Relaxed structures: amorphous Fe45Co35B15Zr5

A learned potential made each cell by melting and quenching, and DFT then relaxed it at 0 K.

A cell of the glass, with its volume free (15 B, 35 Co, 45 Fe and 5 Zr atoms), relaxed in r2SCAN:
100
Lattice="10.3747 0 0 0 10.3747 0 0 0 10.3747" pbc="T T T"
Co 8.617 3.307 0.092
Co 3.339 3.855 0.108
Fe 6.92 4.976 0.083
Fe 8.285 7.551 0.193
Fe 2.238 9.988 0.306
Fe 3.428 7.792 0.47
B 0.157 2.863 0.802
B 5.27 3.829 0.826
Fe 4.768 5.871 0.925
B 7.874 1.446 1.278
B 6.853 6.595 1.333
Co 2.37 5.612 1.404
Zr 3.993 1.687 1.557
Fe 0.825 1.009 1.719
B 9.766 7.97 1.703
Co 6.266 0.233 1.796
Zr 9.182 5.238 1.781
Fe 6.882 3.193 1.95
Fe 8.82 9.95 1.994
Fe 5.818 8.275 2.066
Co 3.811 9.409 2.121
Fe 1.664 3.374 2.16
Fe 1.127 9.021 2.321
Co 4.108 4.255 2.518
Fe 9.426 2.406 2.553
Co 0.905 6.72 2.654
Fe 8.035 7.526 2.831
Fe 6.238 5.42 2.891
Fe 3.746 6.869 3.033
Co 2.396 0.414 3.438
Fe 7.49 1.384 3.455
Co 5.11 0.582 3.839
Co 10.024 0.406 3.988
Co 3.485 2.535 4.004
Fe 7.978 3.982 4.081
Fe 2.184 4.863 4.12
Co 9.846 8.533 4.105
Fe 7.414 9.486 4.108
Co 5.794 3.063 4.199
Fe 10.362 4.013 4.166
B 7.745 6.039 4.193
Co 9.671 6.21 4.294
Co 5.992 7.293 4.372
Fe 3.847 9.112 4.404
Fe 1.842 7.428 4.672
Fe 1.297 1.962 4.802
Co 4.462 4.993 4.779
B 0.628 5.592 5.578
Co 6.451 1.135 5.661
Fe 4.118 7.251 5.741
Co 1.744 9.69 5.651
Fe 6.654 5.234 5.751
Fe 7.986 7.485 5.799
Fe 3.792 0.877 5.949
Zr 8.882 2.298 5.954
Fe 5.836 9.22 5.996
B 0.091 0.368 6.091
Fe 3.236 3.33 6.138
Co 0.128 7.514 6.249
Co 8.665 9.726 6.254
Co 0.874 3.778 6.357
Fe 9.017 5.218 6.52
Fe 2.478 5.676 6.452
Co 5.629 3.337 6.575
B 6.014 7.166 6.648
B 3.703 9.17 6.602
Co 4.698 5.52 7.22
Fe 1.493 1.597 7.293
B 5.46 1.608 7.339
Co 2.296 7.776 7.495
Fe 7.326 0.651 7.8
Fe 0.47 9.25 7.783
Co 0.611 5.746 7.884
Co 9.719 0.862 8.032
Fe 7.469 3.937 8.04
Co 5.03 10.289 8.047
Fe 9.084 7.511 8.139
Co 4.607 7.893 8.097
Co 6.94 8.638 8.112
Co 3.779 2.162 8.244
Co 7.02 6.235 8.153
Fe 2.319 4.007 8.295
Fe 2.743 10.025 8.284
Fe 10.132 3.346 8.41
B 8.747 9.528 8.488
B 8.42 2.204 8.676
Co 5.09 4.432 9.104
B 0.905 0.333 9.22
Co 3.142 6.105 9.164
Co 9.09 5.403 9.279
B 3.74 0.823 9.666
Zr 6.151 2.022 9.778
Fe 1.8 2.049 9.928
Fe 5.917 7.401 9.966
Zr 0.822 7.19 10.137
Fe 0.913 4.489 10.208
Co 10.014 9.372 10.23
Fe 7.444 9.874 10.217
Fe 4.928 9.628 10.289
Fe 9.484 1.246 10.354

A cell of the glass, with its volume free (15 B, 35 Co, 45 Fe and 5 Zr atoms), relaxed in r2SCAN:
100
Lattice="10.3571 0 0 0 10.3571 0 0 0 10.3571" pbc="T T T"
Fe 8.442 6.639 0.111
Co 7.069 2.243 0.242
Fe 6.929 8.976 0.227
Co 0.296 7.247 0.319
Fe 3.406 2.288 0.35
Co 0.039 0.957 0.463
Fe 0.327 4.889 0.908
Zr 2.149 9.037 0.883
B 1.897 1.051 1.053
Co 2.896 4.729 1.076
B 1.775 6.393 1.244
Fe 9.434 8.992 1.433
Fe 9.178 3.048 1.487
Fe 5.152 3.421 1.527
Fe 7.302 4.716 1.519
Co 4.891 8.664 1.544
Fe 5.041 5.936 1.636
Co 8.295 0.738 1.723
Co 5.684 0.851 1.658
Fe 1.274 2.824 1.745
Fe 7.14 7.053 2.052
Fe 3.359 0.985 2.442
Co 9.464 6.188 2.435
B 3.143 3.285 2.497
Co 3.162 7.004 2.461
Fe 7.066 9.307 2.658
Co 7.105 2.502 2.752
Fe 0.96 0.349 2.913
Fe 0.775 7.773 2.925
B 0.048 3.966 3.102
Co 1.551 5.235 3.068
B 8.831 7.987 3.231
B 4.946 10.02 3.213
Co 9.575 1.994 3.502
Fe 2.993 9.146 3.526
Co 3.819 4.953 3.558
Co 8.553 4.279 3.657
Fe 6.221 4.798 3.744
Co 9.217 9.976 3.652
Co 1.722 2.865 4.078
Zr 5.335 7.64 4.145
Co 6.565 0.418 4.301
Zr 4.729 2.462 4.266
Co 7.809 6.55 4.282
Fe 10.283 5.867 4.753
Co 2.546 7.007 4.764
Fe 2.463 0.809 4.949
Co 7.437 2.707 5.003
Co 0.57 8.781 5.037
Co 8.07 8.657 5.131
Co 0.253 0.877 5.361
Fe 4.442 10.156 5.38
B 2.545 8.956 5.541
Fe 9.924 3.215 5.554
Fe 8.383 0.781 5.731
Fe 4.83 5.377 5.689
Zr 2.146 4.749 5.999
Fe 7.896 4.897 5.959
B 6.07 3.656 6.067
Co 9.084 7.052 6.37
Co 4.105 8.085 6.521
Fe 6.421 9.37 6.544
Fe 5.868 1.368 6.609
Fe 6.377 6.945 6.848
Co 1.564 2.308 6.876
Fe 1.528 7.546 6.971
Co 9.658 9.386 7.013
Fe 1.679 10.179 7.022
Fe 4.267 3.377 7.06
Co 10.2 4.843 7.341
B 7.92 0.156 7.591
B 4.73 9.876 7.565
Zr 7.81 2.751 7.844
Co 3.676 1.185 7.863
Fe 6.037 4.74 7.897
Fe 3.906 6.197 7.912
Fe 10.019 1.234 7.951
Fe 8.092 5.773 8.232
Fe 7.773 8.381 8.251
Fe 10.047 7.195 8.429
Fe 3.028 8.992 8.585
Fe 2.582 3.446 8.685
Co 6.25 0.356 8.785
Co 5.331 8.332 8.792
Co 5.211 2.501 9.15
Fe 0.463 9.356 9.11
Fe 1.714 5.6 9.187
B 1.706 7.621 9.173
Fe 1.854 1.03 9.302
Fe 0.296 3.233 9.377
B 9.963 5.407 9.39
Fe 8.511 0.106 9.53
Co 4.364 4.665 9.678
Fe 6.145 6.396 9.821
Co 8.452 4.191 9.914
B 9.066 8.473 9.862
B 8.969 2.09 9.958
B 6.362 4.045 9.969
Fe 4.388 10.328 10.098
Co 3.605 6.989 10.215

A cell of the glass, with its volume free (15 B, 35 Co, 45 Fe and 5 Zr atoms), relaxed in r2SCAN:
100
Lattice="10.3596 0 0 0 10.3596 0 0 0 10.3596" pbc="T T T"
Fe 1.679 1.738 0.022
Fe 9.746 7.027 0.004
Fe 3.604 7.943 0.033
B 9.711 0.547 0.173
B 6.45 1.337 0.412
Fe 9.211 2.583 0.693
Zr 5.849 5.822 0.829
Zr 4.345 2.968 0.918
Co 0.049 5.049 1.189
B 8.394 6.124 1.339
Co 7.877 8.024 1.296
Co 8.03 0.316 1.499
Fe 3.22 5.914 1.543
Fe 9.908 9.162 1.518
B 4.188 9.53 1.535
Fe 1.296 7.373 1.609
Co 6.902 2.77 1.778
Fe 2.099 9.571 1.815
Co 5.406 0.733 2.028
Fe 0.445 1.096 2.016
Co 1.855 3.225 1.972
B 3.534 7.991 2.141
Fe 6.022 8.828 2.448
B 10.268 3.484 2.537
Co 8.272 4.542 2.518
Fe 3.059 1.147 2.699
B 3.324 4.422 2.802
Co 6.984 6.588 2.998
Fe 9.741 6.673 3.005
Co 8.875 2.185 3.082
B 5.431 2.505 3.109
Co 5.335 4.551 3.13
Fe 1.31 5.12 3.297
B 0.342 8.522 3.273
Co 4.718 6.972 3.417
Fe 8.327 8.651 3.597
Co 7.217 0.627 3.737
Co 4.01 9.44 3.719
Co 2.228 7.622 3.812
Co 9.69 0.139 3.894
Fe 3.423 3.02 4.165
Fe 1.548 9.965 4.152
Fe 0.974 2.333 4.254
Fe 7.018 3.265 4.307
Co 9.638 4.169 4.431
Co 5.051 1.254 4.52
Co 3.539 5.457 4.587
Co 8.209 6.181 4.775
Fe 6.23 8.322 4.856
Fe 10.277 8.284 5.347
B 6.254 0.01 5.404
Co 2.893 0.798 5.419
Fe 8.911 2.086 5.403
Co 5.882 5.872 5.43
Co 1.619 4.473 5.471
B 4.54 9.915 5.741
Fe 4.02 7.843 5.827
Fe 8.282 10.022 5.809
Fe 5.17 3.591 5.941
Co 1.836 6.761 5.948
Fe 10.082 5.792 6.059
Fe 0.482 0.795 6.162
Fe 7.831 4.398 6.307
Fe 6.923 1.576 6.593
Fe 2.55 2.815 6.564
Co 1.798 9.126 6.666
Co 4.575 1.393 6.909
Fe 0.011 3.299 6.938
Fe 3.863 5.445 6.907
Zr 7.865 7.538 7.027
Co 5.994 9.503 7.129
B 8.882 1.101 7.349
Fe 9.865 9.566 7.543
B 5.983 2.954 7.775
Co 1.657 4.974 7.847
Fe 0.297 7.306 7.914
B 7.759 10.024 7.918
Co 2.239 0.917 8.004
Co 3.87 9.529 8.036
Fe 2.8 7.423 8.076
Fe 8.253 3.031 8.205
Fe 6.284 5.015 8.228
Fe 9.171 5.358 8.231
Fe 5.243 7.298 8.212
B 1.706 2.872 8.522
Fe 3.957 3.29 8.463
Co 10.303 1.462 8.758
Co 5.368 1.193 8.97
Co 7.936 1.008 9.396
Co 3.912 5.604 9.352
Fe 0.094 3.861 9.466
Fe 7.515 6.859 9.517
Fe 8.856 9.145 9.632
Zr 1.267 9.307 9.628
Co 6.49 3.13 9.726
Fe 1.578 6.282 9.843
Zr 6.117 9.29 10
Co 2.294 4.083 10.176
Fe 3.641 0.319 10.27
Fe 8.194 4.623 10.29

A cell of the glass, with its volume free (15 B, 35 Co, 45 Fe and 5 Zr atoms), relaxed in r2SCAN:
100
Lattice="10.3498 0 0 0 10.3498 0 0 0 10.3498" pbc="T T T"
Fe 2.495 0.375 0.057
Fe 4.667 9.708 0.068
Fe 6.403 7.713 0.349
Co 8.657 8.33 0.271
B 4.229 1.71 0.506
B 2.778 4.834 0.592
Fe 6.811 9.954 1.281
Fe 6.237 3.479 1.558
Fe 0.242 2.947 1.667
B 4.145 3.022 1.669
Fe 8.512 4.457 1.691
Fe 0.508 7.878 1.732
Co 2.444 6.447 1.791
Co 4.494 7.722 1.75
Fe 0.639 0.364 1.871
Co 6.618 6.04 1.864
Fe 4.465 5.14 2.003
Co 2.446 9.16 1.975
Zr 8.292 1.634 2.24
Co 9.054 9.446 2.178
Co 2.95 1.432 2.318
Fe 5.407 1.362 2.309
Co 0.383 5.322 2.254
Co 2.383 3.797 2.351
Fe 6.625 8.292 2.857
Fe 4.502 9.608 3.053
Zr 8.878 6.821 3.218
B 1.193 6.862 3.442
Co 6.958 4.603 3.645
B 6.424 0.153 3.749
Fe 0.727 1.95 3.675
B 9.895 0.223 3.766
Fe 4.584 3.412 3.8
B 0.908 3.991 3.778
Co 9.2 3.881 3.903
Co 5.262 6.474 3.891
Fe 0.542 8.777 4.001
Fe 2.322 0.108 4.149
Fe 2.618 5.328 4.133
Fe 3.064 7.777 4.177
Co 6.71 2.348 4.258
Fe 8.206 9.353 4.398
Co 4.612 0.93 4.675
B 7.08 7.562 4.745
Fe 8.99 1.599 4.945
Co 0.317 5.661 4.876
Fe 2.558 2.849 5.047
Co 5.68 8.999 5.07
Co 8.057 5.957 5.516
B 3.734 9.54 5.473
B 4.071 6.05 5.554
Co 5.766 4.596 5.677
Co 0.341 3.496 5.844
B 3.779 4.315 5.836
Co 7.077 0.586 5.905
Fe 0.845 1.182 5.945
Co 10.074 7.629 5.906
Co 1.732 9.149 6.08
Fe 5.856 6.884 6.209
Co 9.547 9.878 6.209
Fe 5.111 2.39 6.35
Zr 7.933 3.486 6.406
Fe 2.138 5.711 6.593
Co 3.73 7.821 6.588
Fe 3.066 0.89 6.66
Fe 7.688 8.249 6.769
Fe 5.274 10.039 7.245
Fe 9.295 1.534 7.599
Fe 3.137 3.293 7.689
Co 4.405 5.453 7.712
B 8.128 10.185 7.658
Co 7.096 5.638 7.842
Zr 9.757 5.802 7.758
Co 1.373 7.738 7.956
Fe 0.768 0.047 8.134
Co 6.848 1.384 8.144
Fe 0.733 3.17 8.136
Fe 5.867 3.531 8.24
Fe 3.095 9.431 8.341
B 3.273 7.077 8.424
Co 9.416 8.53 8.409
Fe 5.429 7.611 8.455
B 2.211 1.492 8.57
Co 4.313 1.434 8.811
B 7.663 7.368 8.861
Fe 2.215 5.322 9.015
Co 6.951 9.336 9.057
Zr 8.411 3.219 9.629
Fe 8.717 0.335 9.857
Co 0.349 1.629 10.014
Fe 4.429 3.819 10.014
Fe 6.372 5.238 9.972
Co 0.437 6.867 10.027
Fe 4.228 6.318 10.185
Fe 2.594 8.015 10.244
Co 0.541 9.342 10.226
Co 6.266 1.49 10.336
Fe 2.363 2.829 10.293
Fe 0.421 4.536 10.32
Fe 8.61 6.051 10.314
